Relaxed point defects in PdGeS3 (C2/m)

Each is one defect in a periodic cell, named by the atoms that it adds and removes. Nearby atoms may have rearranged, and its site needn't be the most stable one. Unless it was free, the lattice is the bulk crystal's, which may come from another functional.

Sb in place of one Ge atom (Ge9Pd10S30Sb, charge -1), relaxed in r2SCAN+rVV10:
50
Lattice="4.4528 -1.7311 8.723 7.0923 8.6557 0.011 -7.0923 8.6557 -0.011" pbc="T T T"
S -1.915 3.45 0.23
S -1.92 13.813 0.237
S -1.907 6.903 0.251
S 5.172 8.629 0.251
S -1.92 10.356 0.283
Ge -1.637 5.186 1.615
Ge 5.456 6.887 1.631
Ge 5.462 10.376 1.623
Ge -1.642 12.082 1.633
Sb -1.555 8.612 2.048
S 0.426 1.709 2.467
S 0.454 5.164 2.451
S 1.067 8.645 2.524
S 0.451 12.103 2.464
S 0.422 15.555 2.476
S 3.748 3.467 3.115
S 3.785 6.907 3.106
S 3.793 10.409 3.1
S 3.752 13.861 3.1
S -3.923 8.674 3.28
Pd 0.348 3.449 4.045
Pd 0.547 6.925 4.031
Pd 0.535 10.36 4.042
Pd 7.446 8.64 4.072
Pd 0.346 13.83 4.058
Pd 4.108 5.198 4.648
Pd 4.123 8.666 4.619
Pd 4.109 12.14 4.635
Pd 3.923 1.733 4.686
Pd -3.17 6.953 4.666
S 0.664 1.73 5.588
S 0.672 5.17 5.584
S 7.749 6.912 5.61
S 0.756 8.646 5.595
S 0.671 12.124 5.598
S 4.003 6.953 6.214
S 4.006 10.399 6.205
S 4.023 13.853 6.235
S 3.968 0.016 6.258
S 4.019 3.497 6.25
Ge -1.001 8.669 7.009
Ge 6.085 3.49 7.075
Ge -1.004 5.206 7.053
Ge 6.063 6.945 7.08
Ge 6.069 10.417 7.065
S 6.38 1.731 8.429
S -0.715 6.95 8.42
S 6.37 8.688 8.448
S 6.357 5.22 8.478
S 6.362 12.138 8.463

Sb in place of one Ge atom (Ge19Pd20S60Sb, charge +1), relaxed in r2SCAN+rVV10:
100
Lattice="-4.4528 8.6557 -8.723 -4.4528 -8.6557 -8.723 -14.1846 0 -0.022" pbc="T T T"
S -10.815 -0.002 -17.202
Sb -17.731 0.002 -15.837
S -8.56 -1.742 -14.91
S -15.525 -0.006 -14.892
S -8.558 1.731 -14.911
S -12.334 -1.725 -14.371
S -12.333 1.733 -14.371
S -19.607 0.008 -14.321
Pd -8.54 -3.468 -13.338
Pd -15.603 -1.738 -13.335
Pd -8.523 -0.005 -13.345
Pd -15.603 1.725 -13.335
Pd -8.538 3.457 -13.339
Pd -11.917 -3.457 -12.856
Pd -11.909 0.004 -12.855
Pd -11.918 3.464 -12.856
Pd -19.047 -1.723 -12.85
Pd -19.047 1.735 -12.847
S -8.105 -5.198 -11.826
S -15.2 -3.468 -11.824
S -8.109 -1.736 -11.825
S -15.193 -0.006 -11.809
S -8.108 1.727 -11.825
S -15.2 3.456 -11.825
S -8.104 5.188 -11.828
S -11.895 -5.187 -11.292
S -18.99 -3.455 -11.297
S -11.896 -1.726 -11.288
S -19.007 0.005 -11.273
S -11.895 1.734 -11.289
S -18.99 3.467 -11.295
S -11.895 5.194 -11.291
Ge -16.941 -6.92 -10.42
Ge -9.838 -5.192 -10.407
Ge -16.936 -3.46 -10.403
Ge -9.842 -1.732 -10.4
Ge -16.941 -0.001 -10.394
Ge -9.841 1.729 -10.401
Ge -16.935 3.458 -10.402
Ge -9.837 5.189 -10.409
Ge -16.942 6.918 -10.419
S -9.635 -6.928 -9.015
S -16.739 -5.194 -9.014
S -9.636 -3.464 -9.008
S -16.738 -1.732 -9.004
S -9.636 -0.001 -9.007
S -16.737 1.73 -9.004
S -9.634 3.462 -9.009
S -16.738 5.192 -9.014
S -9.635 6.925 -9.017
S -13.451 -6.799 -8.572
S -13.449 6.8 -8.57
S -6.368 -5.192 -8.47
S -13.451 -3.428 -8.461
S -6.367 -1.733 -8.461
S -13.446 -0.001 -8.456
S -6.367 1.73 -8.461
S -13.451 3.428 -8.461
S -6.368 5.188 -8.469
Ge -6.158 -6.926 -7.083
Ge -13.245 -5.125 -7.05
Ge -6.164 -3.465 -7.067
Ge -6.16 -0.001 -7.065
Ge -6.164 3.461 -7.067
Ge -6.159 6.924 -7.083
Ge -13.243 -1.711 -7.046
Ge -13.243 1.711 -7.047
Ge -13.246 5.127 -7.05
S -11.182 -5.201 -6.19
S -4.107 -3.467 -6.182
S -11.18 -1.735 -6.183
S -4.101 -0.005 -6.183
S -11.18 1.724 -6.183
S -4.107 3.458 -6.182
S -11.182 5.189 -6.189
S -14.999 -5.191 -5.658
S -15 5.202 -5.658
S -7.896 -3.461 -5.645
S -14.992 -1.724 -5.646
S -7.893 0.003 -5.644
S -14.993 1.735 -5.647
S -7.897 3.467 -5.644
Pd -11.167 -3.468 -4.619
Pd -4.079 -1.736 -4.617
Pd -11.162 -0.006 -4.617
Pd -4.079 1.727 -4.616
Pd -11.166 3.455 -4.618
Pd -14.563 -3.457 -4.137
Pd -7.465 -1.73 -4.132
Pd -14.568 0.006 -4.132
Pd -7.464 1.735 -4.132
Pd -14.563 3.468 -4.138
S -10.746 -1.741 -3.105
S -3.638 -0.004 -3.108
S -10.745 1.729 -3.105
S -14.548 -1.73 -2.572
S -7.436 0.003 -2.568
S -14.548 1.741 -2.572
Ge -5.374 -0.001 -1.694
S -12.28 -0.001 -0.301

Sb in place of one Ge atom (Ge19Pd20S60Sb, atomic moments summing to 0.7 μB), relaxed in r2SCAN+rVV10:
100
Lattice="-4.4528 8.6557 -8.723 -4.4528 -8.6557 -8.723 -14.1846 0 -0.022" pbc="T T T"
S -10.826 0 -17.195
Sb -17.706 0.002 -15.568
S -8.579 -1.743 -14.906
S -15.268 -0.001 -14.904
S -8.58 1.738 -14.905
S -12.341 -1.731 -14.366
S -12.345 1.738 -14.365
S -19.915 0.003 -14.201
Pd -15.517 -1.725 -13.35
Pd -8.551 -3.465 -13.329
Pd -8.544 -0.004 -13.338
Pd -15.514 1.719 -13.345
Pd -8.554 3.458 -13.326
Pd -11.915 -3.459 -12.853
Pd -11.899 0.003 -12.856
Pd -11.916 3.466 -12.852
Pd -19.141 -1.719 -12.825
Pd -19.141 1.725 -12.827
S -8.101 -5.193 -11.816
S -15.188 -3.474 -11.822
S -8.121 -1.735 -11.813
S -15.146 -0.005 -11.814
S -8.122 1.726 -11.811
S -15.19 3.469 -11.817
S -8.1 5.187 -11.815
S -11.894 -5.189 -11.284
S -18.965 -3.473 -11.294
S -11.903 -1.725 -11.286
S -19.029 0.003 -11.259
S -11.904 1.732 -11.287
S -18.966 3.478 -11.294
S -11.895 5.197 -11.284
Ge -16.921 -6.918 -10.405
Ge -9.839 -5.192 -10.399
Ge -16.917 -3.465 -10.407
Ge -9.853 -1.732 -10.39
Ge -16.933 -0.001 -10.439
Ge -9.855 1.734 -10.391
Ge -16.919 3.464 -10.402
Ge -9.84 5.194 -10.399
Ge -16.922 6.923 -10.404
S -9.631 -6.922 -9.003
S -16.728 -5.19 -9.003
S -9.648 -3.463 -8.997
S -16.727 -1.719 -9.027
S -9.645 0.002 -8.998
S -16.732 1.718 -9.023
S -9.651 3.465 -8.997
S -16.73 5.195 -9.002
S -9.631 6.926 -9.004
S -13.441 -6.872 -8.501
S -6.37 -5.188 -8.469
S -6.365 -1.733 -8.455
S -13.461 0.001 -8.461
S -6.365 1.73 -8.454
S -6.373 5.184 -8.471
S -13.441 6.876 -8.505
S -13.466 -3.447 -8.449
S -13.468 3.45 -8.449
Ge -6.174 -6.921 -7.077
Ge -13.266 -5.178 -7.06
Ge -6.17 -3.464 -7.06
Ge -13.268 -1.719 -7.056
Ge -6.17 -0.002 -7.058
Ge -13.269 1.722 -7.056
Ge -6.17 3.463 -7.061
Ge -13.267 5.185 -7.062
Ge -6.173 6.919 -7.08
S -11.197 -5.192 -6.185
S -4.114 -3.467 -6.172
S -11.211 -1.731 -6.175
S -4.114 -0.003 -6.17
S -11.211 1.725 -6.176
S -4.113 3.46 -6.173
S -11.196 5.186 -6.189
S -15.026 -5.193 -5.657
S -15.025 5.201 -5.658
S -7.905 -3.459 -5.641
S -15.01 -1.724 -5.648
S -7.907 0.004 -5.64
S -15.012 1.732 -5.649
S -7.905 3.466 -5.641
Pd -11.171 -3.464 -4.613
Pd -4.085 -1.735 -4.606
Pd -11.174 -0.003 -4.608
Pd -4.087 1.729 -4.606
Pd -11.171 3.46 -4.615
Pd -14.562 -3.46 -4.143
Pd -7.465 -1.729 -4.129
Pd -14.567 0.004 -4.136
Pd -7.466 1.735 -4.127
Pd -14.563 3.468 -4.144
S -10.73 -1.736 -3.097
S -3.644 -0.003 -3.095
S -10.731 1.73 -3.099
S -14.523 -1.731 -2.575
S -7.438 0.003 -2.561
S -14.522 1.739 -2.575
Ge -5.38 0.002 -1.677
S -12.278 0.004 -0.287
